Relaxed surfaces of Zr2Ir3Si4 (Cmce)

Miller indices refer to the conventional cell with roughly a = 5.5 Å, b = 14.2 Å, c = 6.9 Å. A slab's termination, or an adsorbate's site, needn't be the most stable one. Unless it was free, the lattice is the bulk crystal's, which may come from another functional.

A (101) slab (30 Ir, 40 Si and 20 Zr atoms), relaxed in PBEsol with the first 22 atoms held:
90
Lattice="8.8354 0 0 0 14.2316 0 0 0 24.44" pbc="T T F"
Zr 4.961 5.714 10.501
Zr 0.543 8.518 10.501
Zr 2.187 1.402 11.793
Zr 6.605 12.83 11.793
Si 7.01 4.588 12.112
Si 2.592 9.644 12.112
Si 4.939 0.897 12.22
Ir 4.939 3.3 12.22
Ir 0.521 3.816 12.22
Si 0.521 6.219 12.22
Ir 2.73 7.116 12.22
Ir 7.148 7.116 12.22
Si 4.939 8.013 12.22
Ir 4.939 10.416 12.22
Ir 0.521 10.932 12.22
Si 0.521 13.334 12.22
Si 2.868 4.588 12.328
Si 7.285 9.644 12.328
Zr 7.691 1.402 12.647
Zr 3.273 12.83 12.647
Zr 4.917 5.714 13.94
Zr 0.499 8.518 13.94
Si 8.477 0.72 7.645
Si 4.059 13.511 7.645
Si 1.745 4.611 7.725
Si 6.163 9.62 7.725
Zr 5.704 1.635 7.773
Si 6.636 4.435 7.799
Si 2.218 9.797 7.799
Zr 1.286 12.597 7.773
Si 3.603 6.45 7.89
Si 8.02 7.782 7.89
Ir 8.654 3.192 8.043
Ir 4.237 11.04 8.043
Ir 5.935 6.729 8.066
Ir 1.518 7.502 8.066
Ir 4.282 4.125 8.172
Ir 8.7 10.107 8.172
Zr 2.25 1.388 8.416
Zr 6.668 12.844 8.416
Zr 8.355 5.583 9.683
Zr 3.937 8.648 9.683
Si 4.199 2.566 10.009
Ir 6.597 3.274 10.022
Ir 2.124 3.859 10.008
Si 2.183 6.275 10.024
Si 6.6 7.956 10.024
Ir 6.542 10.373 10.008
Ir 2.179 10.957 10.022
Si 8.617 11.666 10.009
Ir 4.421 0.007 10.063
Si 6.645 0.868 10.14
Si 2.227 13.363 10.14
Ir 0.003 14.225 10.063
Si 0.099 2.46 10.231
Si 4.517 11.772 10.231
Si 0.943 2.46 14.209
Si 5.36 11.772 14.209
Si 3.232 0.868 14.3
Si 7.65 13.363 14.3
Ir 5.457 0.007 14.377
Si 5.678 2.566 14.431
Ir 3.281 3.274 14.418
Ir 7.754 3.859 14.432
Si 7.695 6.275 14.416
Si 3.277 7.956 14.416
Ir 3.336 10.373 14.432
Ir 7.699 10.957 14.418
Si 1.261 11.666 14.431
Ir 1.039 14.225 14.377
Zr 1.523 5.583 14.757
Zr 5.94 8.648 14.757
Zr 7.627 1.388 16.024
Zr 3.21 12.844 16.024
Ir 5.595 4.125 16.268
Ir 1.177 10.107 16.268
Ir 1.223 3.192 16.397
Ir 3.942 6.729 16.374
Ir 8.36 7.502 16.374
Ir 5.641 11.04 16.397
Si 6.275 6.45 16.55
Si 1.857 7.782 16.55
Si 3.242 4.435 16.641
Si 7.659 9.797 16.641
Zr 4.174 1.635 16.667
Si 8.133 4.611 16.715
Si 3.715 9.62 16.715
Zr 8.592 12.597 16.667
Si 1.401 0.72 16.795
Si 5.819 13.511 16.795

A (151) slab (30 Ir, 40 Si and 20 Zr atoms), relaxed in PBEsol with the first 28 atoms held:
90
Lattice="8.8354 0 0 -0.3966 12.8772 0 0 0 26.1056" pbc="T T F"
Si 4.159 11.39 11.006
Si 3.897 1.293 11.119
Ir 4.542 8.979 11.058
Si 1.167 4.074 11.428
Ir 0.124 9.265 11.489
Ir 2.854 7.19 12.245
Si 1.812 12.381 12.305
Si 8.314 2.285 12.614
Si 7.656 5.065 12.728
Ir 7.272 7.476 12.675
Zr 5.562 2.92 12.799
Si 3.513 4.885 12.847
Zr 6.208 10.669 12.835
Ir 0 0 13.053
Ir 4.418 0 13.053
Zr 2.231 2.208 13.271
Si 4.926 7.992 13.258
Zr 2.876 9.958 13.306
Ir 1.167 5.401 13.431
Si 0.783 7.812 13.378
Si 0.124 10.592 13.491
Si 6.627 0.496 13.801
Ir 5.584 5.687 13.861
Ir 8.314 3.612 14.617
Si 7.272 8.803 14.677
Ir 3.897 3.898 15.047
Si 4.542 11.584 14.987
Si 4.28 1.487 15.1
Si 0.13 6.558 7.73
Ir 1.371 1.525 7.868
Si 6.095 9.438 7.891
Ir 5.812 1.638 8.158
Zr 4.446 5.022 8.199
Zr 3.437 10.062 8.312
Si 1.181 11.948 8.264
Si 5.394 12.129 8.266
Si 8.026 2.27 8.353
Si 3.509 2.397 8.385
Ir 2.213 7.282 8.374
Si 7.288 4.788 8.543
Ir 6.827 7.123 8.517
Zr -0.04 9.352 8.591
Zr 1.261 4.164 8.689
Ir 7.763 12.677 8.663
Si 4.538 7.68 8.867
Ir 3.678 0.051 9.075
Si 5.614 3.114 9.926
Ir 6.317 10.736 9.994
Si 2.859 5.899 10.2
Si 2.167 8.584 10.365
Ir 1.882 10.969 10.415
Zr 1.137 1.377 10.463
Si 6.855 8.432 10.508
Ir 7.804 3.617 10.633
Zr 0.134 6.483 10.59
Ir 3.424 3.583 10.74
Si 8.376 11.624 10.806
Zr 6.66 0.669 10.932
Zr 5.59 5.786 10.892
Zr 2.849 7.091 15.213
Zr 1.779 12.209 15.173
Si 0.063 1.253 15.299
Ir 5.014 9.294 15.366
Zr 8.304 6.394 15.515
Ir 0.634 9.26 15.472
Si 1.584 4.445 15.597
Zr 7.302 11.501 15.643
Ir 6.556 1.908 15.691
Si 6.271 4.293 15.74
Si 5.579 6.978 15.906
Ir 2.122 2.142 16.112
Si 2.825 9.764 16.18
Ir 4.761 12.826 17.031
Si 3.901 5.197 17.238
Ir 0.676 0.2 17.443
Zr 7.178 8.713 17.416
Zr 8.478 3.525 17.515
Ir 1.612 5.754 17.588
Si 1.151 8.089 17.562
Ir 6.226 5.595 17.731
Si 4.93 10.48 17.72
Si 3.045 0.748 17.84
Si 7.258 0.93 17.841
Zr 5.002 2.815 17.793
Si 0.413 10.608 17.752
Zr 3.993 7.855 17.907
Ir 2.627 11.239 17.947
Si 2.344 3.439 18.215
Ir 7.068 11.352 18.238
Si 8.309 6.319 18.375

A (011) slab (24 Ir, 32 Si and 16 Zr atoms), relaxed in PBEsol with the first 26 atoms held:
72
Lattice="5.4612 0 0 0 15.836 0 0 0 26.8951" pbc="T T F"
Ir 1.365 5.714 11.774
Ir 4.096 5.714 11.774
Ir 2.731 1.523 11.887
Zr 0 3.086 11.893
Ir 2.731 9.441 11.887
Zr 0 15.796 11.881
Ir 1.365 13.168 12
Ir 4.096 13.168 12
Si 2.731 15.011 12.838
Zr 0 8.484 13.123
Si 1.365 11.009 13.054
Si 4.096 11.009 13.054
Si 2.731 7.246 13.153
Si 0 5.241 13.742
Si 1.365 1.478 13.841
Si 4.096 1.478 13.841
Zr 2.731 4.003 13.772
Si 0 13.313 14.057
Ir 1.365 15.155 14.895
Ir 4.096 15.155 14.895
Ir 0 3.046 15.008
Zr 2.731 9.401 15.002
Ir 0 10.964 15.008
Zr 2.731 12.527 15.014
Ir 1.365 6.773 15.121
Ir 4.096 6.773 15.121
Si 1.563 14.269 7.584
Si 3.899 14.269 7.584
Zr 2.731 1.199 7.707
Si 0 2.197 7.684
Si 0 10.31 7.927
Ir 1.406 12.08 8.652
Ir 4.055 12.08 8.652
Ir 0 15.7 8.696
Ir 0 8.086 8.758
Zr 2.731 9.493 8.881
Ir 1.37 3.675 8.999
Ir 4.091 3.675 8.999
Zr 2.731 6.168 9.125
Si 0 5.645 9.435
Si 1.31 1.488 9.967
Si 4.151 1.488 9.967
Si 0 13.569 9.978
Zr 2.731 14.881 10.056
Si 2.731 11.667 10.619
Si 1.291 7.898 10.713
Si 4.17 7.898 10.713
Zr 0 10.561 10.691
Si 2.731 3.838 10.985
Si 0 8.65 15.91
Zr 2.731 1.926 16.204
Si 1.44 4.59 16.182
Si 4.021 4.59 16.182
Si 0 0.82 16.276
Zr 0 13.442 16.839
Si 1.421 10.999 16.928
Si 4.04 10.999 16.928
Si 2.731 14.755 16.917
Si 2.731 6.843 17.46
Zr 0 6.32 17.77
Ir 1.36 8.812 17.896
Ir 4.101 8.812 17.896
Zr 0 2.995 18.014
Ir 2.731 4.401 18.137
Ir 1.325 0.407 18.243
Ir 4.137 0.407 18.243
Ir 2.731 12.623 18.2
Si 2.731 2.178 18.968
Si 2.731 10.291 19.211
Zr 0 11.289 19.188
Si 1.168 14.054 19.311
Si 4.293 14.054 19.311

A (221) slab (30 Ir, 40 Si and 20 Zr atoms), relaxed in PBEsol with the first 31 atoms held:
90
Lattice="7.6217 0 0 -1.9565 14.7973 0 0 0 26.5593" pbc="T T F"
Ir 3.57 1.598 11.195
Zr 5.335 7.874 11.17
Ir 2.592 8.997 11.195
Si 1.382 11.135 11.473
Ir 0 0 11.88
Si 4.283 3.662 12.286
Ir 3.074 5.8 12.565
Zr 0.331 6.923 12.589
Ir 2.095 13.199 12.565
Si 2.36 0.148 12.79
Si 0.349 2.18 12.78
Si -0.63 9.579 12.78
Zr 4.356 10.716 12.843
Ir 6.643 4.139 13.076
Zr -0.648 12.359 13.31
Si 5.317 6.097 13.373
Si 3.305 8.129 13.362
Si 4.338 13.496 13.373
Zr 5.335 1.354 13.563
Ir 2.592 2.477 13.588
Ir 1.613 9.875 13.588
Si 1.382 4.615 13.866
Ir 5.665 8.277 14.273
Si 2.327 11.939 14.68
Zr 0.331 0.403 14.982
Ir 2.095 6.679 14.958
Ir 1.117 14.077 14.958
Si 6.992 3.058 15.173
Zr 4.356 4.195 15.236
Si 0.404 8.425 15.183
Si 6.014 10.457 15.173
Si 6.158 2.019 7.716
Ir 4.928 4.039 7.851
Ir 4.211 11.279 7.947
Zr 2.305 5.316 8.025
Si 1.292 8.019 7.968
Si 2.169 0.465 8.123
Si 2.647 13.097 8.068
Zr 6.29 9.045 8.27
Ir 0.845 2.452 8.398
Si -0.427 4.406 8.394
Si -1.093 11.835 8.388
Si 5.136 6.341 8.586
Ir 3.584 8.17 8.73
Zr 1.525 10.599 8.71
Ir 4.503 0.582 8.768
Zr 5.305 14.416 8.829
Si 3.236 2.761 8.934
Ir -0.019 6.515 9.399
Si 4.341 10.162 9.957
Ir 4.001 4.81 10.218
Zr 0.397 13.427 10.172
Ir 3.173 12.312 10.275
Si 1.296 1.365 10.432
Si 2.399 6.701 10.392
Si 0.36 8.651 10.422
Zr 6.23 2.476 10.497
Ir -0.928 10.661 10.638
Zr 1.275 4.1 10.934
Si 6.281 5.228 10.935
Si 5.394 12.6 11.011
Si 3.299 14.667 10.988
Zr -0.562 5.823 15.646
Ir 4.631 12.356 15.581
Si 4.375 6.898 15.725
Si 3.357 14.391 15.711
Si 3.265 1.578 15.761
Ir 1.638 3.468 15.934
Zr 3.338 9.602 15.908
Ir 0.588 10.752 15.92
Si -0.625 12.919 16.15
Ir 5.683 1.749 16.713
Si 2.369 5.507 17.192
Ir 2.08 0.105 17.416
Ir 1.134 7.729 17.427
Zr 6.012 8.722 17.388
Si 0.533 1.945 17.548
Zr 2.145 12.505 17.494
Si 6.114 3.871 17.625
Ir 4.804 5.788 17.749
Zr 5.027 14.126 17.893
Zr 3.351 2.981 18.123
Si 4.727 11.413 18.068
Si 4.352 0.3 18.178
Si 0.847 10.042 18.229
Ir -0.592 11.894 18.181
Ir 0.708 4.245 18.318
Si 3.46 7.554 18.305
Si -0.508 6.282 18.443
Ir 3.145 9.777 18.452

A (131) slab (24 Ir, 32 Si and 16 Zr atoms), relaxed in PBEsol with the first 26 atoms held:
72
Lattice="8.8354 0 0 -3.7722 9.597 0 0 0 27.6836" pbc="T T F"
Ir 7.272 1.874 11.628
Si 0.124 5.096 11.648
Zr 0.146 7.954 11.916
Ir -2.084 5.761 12.25
Ir 2.333 5.761 12.25
Zr 4.52 3.568 12.585
Ir 1.167 0.051 12.873
Si 4.542 6.426 12.852
Ir 5.584 0.434 13.219
Zr 1.189 2.995 13.218
Si 7.272 3.656 13.24
Si 3.238 1.079 13.657
Si 7.931 0.934 13.817
Si 2.196 7.708 13.866
Si -1.947 7.563 14.027
Si 2.854 4.986 14.444
Zr 0.103 5.647 14.466
Ir 4.542 8.208 14.464
Si 5.584 2.215 14.831
Ir 0.124 8.591 14.811
Zr 5.606 5.074 15.099
Ir -1.042 2.881 15.433
Ir 3.376 2.881 15.433
Zr 1.145 0.687 15.768
Si 1.167 3.546 16.035
Ir 2.854 6.768 16.056
Si -0.029 3.837 7.634
Si 4.289 4.186 7.596
Si 4.441 1.152 8.096
Ir 6.559 4.162 8.268
Zr 1.833 1.856 8.366
Ir 2.13 4.622 8.482
Si 3.506 7.945 8.616
Zr 7.177 1.296 8.819
Ir -3.279 8.865 9.099
Ir 1.397 8.723 9.258
Zr -0.99 6.303 9.405
Si -0.931 9.174 9.498
Ir 4.462 2.982 9.73
Ir 0.079 3.377 10.03
Si 1.835 6.495 9.956
Zr 4.599 5.866 10.076
Si 6.546 3.923 10.581
Si 0.497 1.036 10.697
Si 2.421 3.796 10.702
Si 5.188 0.9 10.851
Si -2.587 7.89 11.164
Ir 2.857 1.432 11.253
Zr 3.517 8.559 11.418
Zr 6.61 0.083 16.266
Ir -1.566 7.21 16.431
Si 3.878 0.751 16.52
Si 4.938 7.742 16.833
Si -1.13 4.845 16.981
Si 0.794 7.606 16.986
Si 3.58 4.719 17.103
Zr 5.527 2.776 17.608
Si -0.544 2.147 17.727
Ir 1.212 5.265 17.653
Ir 5.664 5.659 17.954
Si -1.55 9.065 18.186
Zr 2.281 2.339 18.278
Ir 4.958 9.516 18.426
Ir 0.798 9.373 18.584
Zr 2.95 7.346 18.865
Si 6.62 0.696 19.068
Ir -0.839 4.02 19.202
Zr -0.542 6.786 19.318
Ir 3.568 4.48 19.416
Si 5.685 7.489 19.588
Si 5.838 4.455 20.087
Si 1.32 4.804 20.05

A (111) slab (36 Ir, 48 Si and 24 Zr atoms), relaxed in PBEsol with the first 40 atoms held:
108
Lattice="8.8354 0 0 3.3755 14.865 0 0 0 27.3381" pbc="T T F"
Zr 2.187 0.846 11.618
Zr 4.961 5.347 11.61
Zr 3.875 8.278 11.618
Zr 6.649 12.78 11.61
Si 2.209 5.954 11.873
Si 3.897 13.386 11.873
Zr 8.292 5.594 12.428
Zr 9.98 13.026 12.428
Ir 2.209 3.653 12.567
Ir 3.897 11.086 12.567
Ir 6.627 3.159 12.716
Ir 8.314 10.592 12.716
Si 8.973 2.389 12.835
Si 10.661 9.821 12.835
Si 4.28 2.451 13.043
Si 5.968 9.884 13.043
Si 6.627 0.859 13.41
Si 8.314 8.292 13.41
Ir 0 0 13.669
Ir 4.418 0 13.669
Ir 1.688 7.432 13.669
Ir 6.105 7.432 13.669
Si 3.897 6.573 13.928
Si 5.584 14.006 13.928
Si 6.243 4.981 14.296
Si 7.931 12.414 14.296
Si 1.55 5.044 14.503
Si 3.238 12.476 14.503
Ir 3.897 4.273 14.622
Ir 5.584 11.706 14.622
Ir 8.314 3.779 14.771
Ir 10.002 11.212 14.771
Zr 2.231 1.839 14.91
Zr 3.919 9.271 14.91
Si 8.314 1.479 15.465
Si 10.002 8.911 15.465
Zr 5.562 2.085 15.728
Zr 8.336 6.587 15.72
Zr 7.25 9.518 15.728
Zr 10.024 14.019 15.72
Si 9.375 12.034 7.639
Zr 10.932 14.31 7.836
Zr 3.054 11.175 7.892
Si 7.949 4.313 8.064
Zr 6.691 11.61 8.488
Si 5.215 1.07 8.634
Ir 7.343 2.113 8.573
Zr 5.066 4.235 8.578
Si 7.145 8.512 8.647
Ir 9.161 9.83 8.585
Si 0.785 1.133 8.753
Si 2.442 8.522 8.763
Ir 4.799 9.366 8.803
Ir 2.989 1.914 8.897
Si 5.006 7.038 9.227
Ir 4.346 13.557 9.34
Si 6.519 14.444 9.317
Ir 7.146 6.066 9.532
Ir 8.738 13.559 9.494
Ir 2.843 6.237 9.61
Si 9.485 5.362 9.67
Si 10.999 12.738 9.962
Si 2.908 3.832 10.245
Si 4.648 11.215 10.287
Ir 9.418 3.003 10.385
Ir 11.155 10.372 10.45
Si 7.138 3.766 10.48
Si 8.814 11.227 10.452
Ir 5.08 2.493 10.642
Ir 6.752 9.928 10.643
Zr 7.676 0.602 10.835
Zr 9.359 8.018 10.758
Si 4.938 0.189 11.328
Si 6.62 7.618 11.304
Si 5.585 7.244 16.01
Si 7.278 14.68 16.034
Zr 2.848 6.831 16.503
Zr 4.54 14.28 16.58
Ir 5.443 4.94 16.696
Ir 7.147 12.369 16.695
Si 3.385 3.666 16.858
Si 5.085 11.07 16.886
Ir 2.743 11.925 16.888
Ir 1.105 4.43 16.953
Si 7.615 3.6 17.093
Si 9.251 11.082 17.052
Si 2.9 9.559 17.376
Ir 7.681 1.196 17.728
Si 1.038 2.07 17.668
Ir 3.377 1.367 17.806
Ir 5.161 8.739 17.844
Si 7.379 7.854 18.021
Ir 9.552 8.741 17.998
Si 5.518 0.394 18.111
Ir 7.534 5.519 18.441
Ir 9.099 12.932 18.535
Si 9.738 6.299 18.585
Si 11.457 13.776 18.575
Si 5.308 6.362 18.704
Si 6.754 13.786 18.691
Zr 5.458 3.198 18.76
Ir 3.18 5.32 18.765
Ir 4.737 12.468 18.754
Zr 7.208 10.687 18.851
Si 2.574 3.12 19.274
Zr 10.845 11.123 19.447
Zr 2.966 7.988 19.502
Si 4.524 10.263 19.699

A (111) slab (18 Ir, 24 Si and 12 Zr atoms), relaxed in PBEsol with the first 21 atoms held:
54
Lattice="7.6217 0 0 -1.9565 8.6161 0 0 0 27.0751" pbc="T T F"
Si 6.295 4.763 11.355
Zr 6.313 1.945 11.618
Zr 1.309 3.654 11.61
Si 1.327 0.836 11.873
Zr 0.331 6.848 12.428
Ir 3.57 1.345 12.567
Ir 3.074 5.763 12.716
Si 3.305 8.221 12.835
Si 4.283 3.631 13.043
Si 5.317 6.272 13.41
Ir 0 0 13.669
Ir -0.978 4.308 13.669
Si 0.349 2.344 13.928
Si 1.382 4.985 14.296
Si 2.36 0.395 14.503
Ir 2.592 2.854 14.622
Ir 2.095 7.271 14.771
Zr 5.335 1.768 14.91
Si 4.338 7.78 15.465
Zr 4.356 4.963 15.728
Zr -0.648 6.671 15.72
Si 1.409 6.517 7.652
Zr 3.6 0.549 7.882
Zr -1.196 7.488 7.863
Zr 2.379 4.006 8.493
Ir 3.702 6.821 8.51
Si 5.309 4.978 8.615
Si 6.349 0.583 8.729
Ir 5.028 2.581 8.838
Ir 1.042 1.263 9.335
Si -0.321 3.194 9.33
Ir 0.044 5.557 9.515
Si 0.357 7.93 9.963
Si 3.244 2.068 10.295
Si 2.335 6.133 10.437
Ir 2.644 8.576 10.415
Ir 4.044 4.41 10.632
Zr 5.3 7.356 10.824
Si -0.675 3.849 16.011
Zr 0.305 1.291 16.546
Ir 1.598 4.286 16.684
Ir 3.066 0.095 16.923
Si 3.291 2.513 16.856
Si 2.42 6.669 17.121
Si 5.355 0.598 17.683
Ir 4.761 7.279 17.728
Ir 5.53 3.036 17.79
Si 5.973 5.317 18.035
Ir 0.49 6.188 18.429
Si -0.694 8.264 18.563
Ir 1.832 2.002 18.678
Si 0.226 3.725 18.696
Zr 3.258 4.663 18.774
Si 4.047 1.916 19.327

A (113) slab (30 Ir, 40 Si and 20 Zr atoms), relaxed in PBEsol with the first 32 atoms held:
90
Lattice="7.6217 0 0 1.7521 16.799 0 0 0 25.2744" pbc="T T F"
Zr 5.335 2.15 10.746
Si 7.047 9.297 10.744
Ir 1.613 5.276 11.018
Si 2.36 0.752 11.063
Ir 6.782 13.844 11.094
Zr 5.018 11.464 11.162
Si 9.025 14.628 11.45
Si 6.014 6.814 11.716
Zr 2.4 9.978 12.005
Si 3.305 3.89 12.103
Ir 8.257 7.597 12.072
Ir 5.804 16.165 12.148
Zr 0.331 2.493 12.42
Si 7.992 12.145 12.422
Si 6.295 0.15 12.504
Ir 5.665 4.642 12.637
Ir 2.73 13.042 12.637
Si 5.035 9.135 12.77
Zr 3.378 6.792 12.855
Si 5.091 13.939 12.852
Ir 7.278 9.919 13.126
Ir 3.074 1.688 13.202
Si 8.025 5.395 13.171
Zr 3.061 16.106 13.27
Si 5.317 2.471 13.558
Si 4.057 11.456 13.824
Zr 8.065 14.62 14.113
Si 1.349 8.533 14.211
Ir 6.3 12.24 14.18
Ir 2.095 4.009 14.256
Zr 5.996 7.135 14.528
Si 6.035 16.787 14.53
Si 4.134 14.469 7.605
Zr 6.222 0.651 7.962
Si 4.602 7.666 8.05
Si 1.588 11.276 8.042
Ir 6.422 15.079 8.021
Si 4.269 2.781 8.27
Zr 6.059 9.981 8.339
Si 3.054 16.539 8.337
Ir 2.395 6.623 8.366
Ir 6.455 3.669 8.494
Ir 3.861 12.256 8.483
Si 1.224 4.571 8.641
Zr 8.966 14.198 8.683
Ir 3.587 0.593 8.918
Si 6.149 12.912 8.916
Si 3.468 9.86 8.975
Zr 7.148 6.873 9.149
Ir 1.172 9.164 9.095
Si 0.333 2.239 9.59
Zr 4.351 5.38 9.835
Ir 2.573 2.972 9.959
Ir 7.798 11.539 10.019
Si 7.017 16.055 10.065
Si 2.389 7.544 10.438
Si 2.459 12.256 10.379
Zr 4.025 14.703 10.363
Ir 0.041 0.015 10.488
Ir 4.67 8.407 10.52
Si 6.975 4.513 10.628
Si 4.356 4.772 14.647
Ir 6.66 0.878 14.754
Si 1.32 1.741 14.836
Ir 3.668 9.27 14.786
Zr 1.436 11.381 14.912
Si 3.002 13.828 14.896
Si 6.066 10.029 15.21
Ir 1.136 6.313 15.315
Ir 5.284 14.545 15.255
Zr 6.979 3.904 15.44
Si 3.375 7.045 15.684
Zr 4.182 2.412 16.126
Ir 2.537 0.121 16.18
Si 1.993 16.224 16.299
Ir 7.744 8.692 16.357
Si 6.934 13.172 16.358
Si 2.484 4.714 16.634
Zr 4.117 11.886 16.592
Ir 4.875 5.616 16.78
Ir 1.6 13.828 16.792
Ir 1.314 2.662 16.909
Si 2.407 9.545 16.938
Zr 7.024 16.103 16.936
Si 7.061 6.504 17.005
Si 6.728 1.619 17.225
Si 3.873 14.808 17.232
Zr 5.108 8.634 17.312
Ir 6.661 11.005 17.253
Si 1.326 11.615 17.669

A (001) slab (24 Ir, 32 Si and 16 Zr atoms), relaxed in PBEsol with the first 26 atoms held:
72
Lattice="5.4612 0 0 0 14.2316 0 0 0 28.8911" pbc="T T F"
Si 1.365 0.897 12.709
Si 4.096 0.897 12.709
Ir 1.365 3.3 12.709
Ir 4.096 3.3 12.709
Si 1.365 8.013 12.709
Si 4.096 8.013 12.709
Ir 1.365 10.416 12.709
Ir 4.096 10.416 12.709
Zr 2.731 5.714 13.755
Zr 0 12.83 13.755
Si 0 4.588 14.27
Si 2.731 11.704 14.27
Ir 2.731 0 14.446
Ir 0 7.116 14.446
Si 2.731 2.528 14.621
Si 0 9.644 14.621
Zr 0 1.402 15.136
Zr 2.731 8.518 15.136
Ir 1.365 3.816 16.182
Ir 4.096 3.816 16.182
Si 1.365 6.219 16.182
Si 4.096 6.219 16.182
Ir 1.365 10.932 16.182
Ir 4.096 10.932 16.182
Si 1.365 13.334 16.182
Si 4.096 13.334 16.182
Ir 2.731 0.6 7.765
Si 2.731 2.868 7.824
Si 0 9.771 7.84
Zr 0 1.455 8.374
Zr 2.731 8.589 8.357
Si 1.27 6.347 9.088
Si 4.191 6.347 9.088
Si 1.471 13.313 9.123
Si 3.991 13.313 9.123
Ir 1.31 3.918 9.356
Ir 4.151 3.918 9.356
Ir 1.397 10.912 9.363
Ir 4.064 10.912 9.363
Zr 2.731 1.593 10.371
Zr 0 8.612 10.385
Si 0 2.541 10.849
Si 2.731 9.601 10.881
Ir 0 14.226 10.874
Ir 2.731 7.081 10.969
Si 0 11.762 11.146
Si 2.731 4.643 11.151
Zr 0 5.754 11.616
Zr 2.731 12.872 11.651
Zr 0 8.476 17.24
Zr 2.731 1.362 17.275
Si 0 2.473 17.74
Si 2.731 9.585 17.745
Ir 0 0.035 17.922
Si 2.731 4.575 18.042
Ir 2.731 7.121 18.017
Si 0 11.746 18.011
Zr 0 5.523 18.521
Zr 2.731 12.736 18.507
Ir 1.42 3.198 19.535
Ir 4.041 3.198 19.535
Ir 1.333 10.436 19.528
Ir 4.128 10.436 19.528
Si 1.46 0.768 19.803
Si 4.001 0.768 19.803
Si 1.26 8.034 19.768
Si 4.201 8.034 19.768
Zr 2.731 5.661 20.517
Zr 0 12.759 20.534
Si 0 4.247 21.067
Ir 0 6.516 21.126
Si 2.731 11.577 21.051

A (010) slab (24 Ir, 32 Si and 16 Zr atoms), relaxed in PBEsol with the first 32 atoms held:
72
Lattice="5.4612 0 0 0 13.8911 0 0 0 29.2316" pbc="T T F"
Ir 1.365 5.209 12.202
Ir 4.096 5.209 12.202
Ir 1.365 12.155 12.202
Ir 4.096 12.155 12.202
Ir 1.365 1.736 12.718
Ir 4.096 1.736 12.718
Ir 1.365 8.682 12.718
Ir 4.096 8.682 12.718
Si 0 3.648 13.49
Si 2.731 6.77 13.49
Si 0 10.593 13.49
Si 2.731 13.716 13.49
Zr 2.731 4.164 14.616
Zr 0 6.255 14.616
Zr 2.731 11.109 14.616
Zr 0 13.2 14.616
Si 1.365 1.736 15.12
Si 4.096 1.736 15.12
Si 1.365 8.682 15.12
Si 4.096 8.682 15.12
Ir 2.731 0 16.018
Ir 0 3.473 16.018
Ir 2.731 6.946 16.018
Ir 0 10.418 16.018
Si 1.365 5.209 16.915
Si 4.096 5.209 16.915
Si 1.365 12.155 16.915
Si 4.096 12.155 16.915
Zr 0 0.691 17.42
Zr 2.731 2.782 17.42
Zr 0 7.636 17.42
Zr 2.731 9.728 17.42
Zr 0 11.182 7.715
Zr 2.731 13.127 7.715
Si 1.545 1.62 8.063
Si 3.916 1.62 8.063
Si 1.186 8.798 8.063
Si 4.275 8.798 8.063
Ir 0 0.043 8.793
Ir 2.731 10.376 8.793
Ir 2.731 3.334 9.133
Ir 0 7.084 9.133
Si 1.365 5.209 9.726
Si 4.096 5.209 9.726
Si 1.365 12.155 9.806
Si 4.096 12.155 9.806
Zr 0 2.843 10.296
Zr 2.731 7.575 10.296
Zr 2.731 0.571 10.46
Zr 0 9.847 10.46
Si 0 0.193 11.387
Si 2.731 10.226 11.387
Si 2.731 3.313 11.502
Si 0 7.106 11.502
Si 0 3.331 18.446
Si 2.731 7.087 18.446
Si 2.731 0.198 18.644
Si 0 10.22 18.644
Ir 1.365 5.209 19.287
Ir 4.096 5.209 19.287
Ir 1.365 12.155 19.277
Ir 4.096 12.155 19.277
Ir 1.371 1.952 19.816
Ir 4.09 1.952 19.816
Ir 1.359 8.467 19.816
Ir 4.102 8.467 19.816
Si 0 0.017 20.277
Si 2.731 10.401 20.277
Si 2.731 3.683 20.903
Si 0 6.736 20.903
Zr 0 3.922 21.335
Zr 2.731 6.497 21.335

A (061) slab (30 Ir, 40 Si and 20 Zr atoms), relaxed in PBEsol with the first 33 atoms held:
90
Lattice="5.4612 0 0 -2.7306 22.0182 0 0 0 26.1322" pbc="T T F"
Si 2.731 21.367 11.071
Si 1.365 4.64 11.155
Si 4.096 4.64 11.155
Ir -1.365 19.309 11.184
Ir 1.365 19.309 11.184
Zr 2.731 12.945 11.562
Si 2.731 17.415 11.898
Ir 2.731 9.859 11.989
Si 2.731 2.304 12.08
Zr 2.731 6.774 12.417
Ir 1.365 0.41 12.795
Ir 4.096 0.41 12.795
Si -1.365 15.079 12.824
Si 1.365 15.079 12.824
Si 0 20.37 12.907
Zr 0 8.752 13.093
Ir 0 13.146 13.112
Zr 0 17.539 13.131
Si 0 5.922 13.316
Ir 1.365 3.863 13.428
Ir 4.096 3.863 13.428
Si -1.365 11.213 13.4
Si 1.365 11.213 13.4
Zr 2.731 19.518 13.806
Si 0 1.969 14.143
Ir 2.731 16.432 14.234
Si 2.731 8.877 14.325
Zr 2.731 13.346 14.662
Ir 1.365 6.983 15.039
Ir 4.096 6.983 15.039
Si -1.365 21.652 15.068
Si 1.365 21.652 15.068
Si 2.731 4.924 15.152
Ir 0 18.158 7.789
Si 0 11.148 8.029
Zr 0 15.564 8.137
Si 1.176 2.034 8.425
Si 4.285 2.034 8.425
Ir 1.407 9.21 8.411
Ir 4.054 9.21 8.411
Si 0 7.225 8.459
Si 2.731 14.841 8.559
Zr 2.731 17.674 8.733
Ir 0 0.013 8.843
Zr 0 4.494 8.811
Si -1.266 20.077 8.785
Si 1.266 20.077 8.785
Ir -1.356 12.889 9.04
Ir 1.356 12.889 9.04
Zr 2.731 6.385 9.328
Si 2.731 10.933 9.517
Ir 2.731 3.276 9.648
Si 0 17.679 10.025
Zr 2.731 0.142 10.119
Ir -1.4 15.761 10.546
Ir 1.4 15.761 10.546
Si 1.384 8.495 10.592
Si 4.077 8.495 10.592
Si 0 13.788 10.751
Zr 0 10.952 10.936
Zr 0 2.262 11.041
Ir 0 6.627 10.991
Zr 2.731 2.007 15.184
Ir 0 19.659 15.234
Zr 0 15.329 15.309
Si 0 12.517 15.449
Si -1.384 17.79 15.631
Si 1.384 17.79 15.631
Ir 1.4 10.537 15.66
Ir 4.061 10.537 15.66
Zr 0 4.121 16.114
Si 0 8.601 16.372
Ir 0 0.992 16.57
Si 2.731 15.339 16.69
Zr 2.731 19.888 16.904
Ir -1.373 13.318 17.193
Ir 1.373 13.318 17.193
Zr 2.731 8.515 17.258
Ir 2.731 4.227 17.366
Si 1.266 6.195 17.444
Si 4.195 6.195 17.444
Zr 0 21.773 17.413
Si 1.556 2.215 17.799
Si 3.905 2.215 17.799
Si 2.731 11.354 17.768
Ir -1.403 17.051 17.803
Ir 1.403 17.051 17.803
Si 0 19.048 17.772
Zr 0 10.952 17.995
Si 0 15.083 18.16
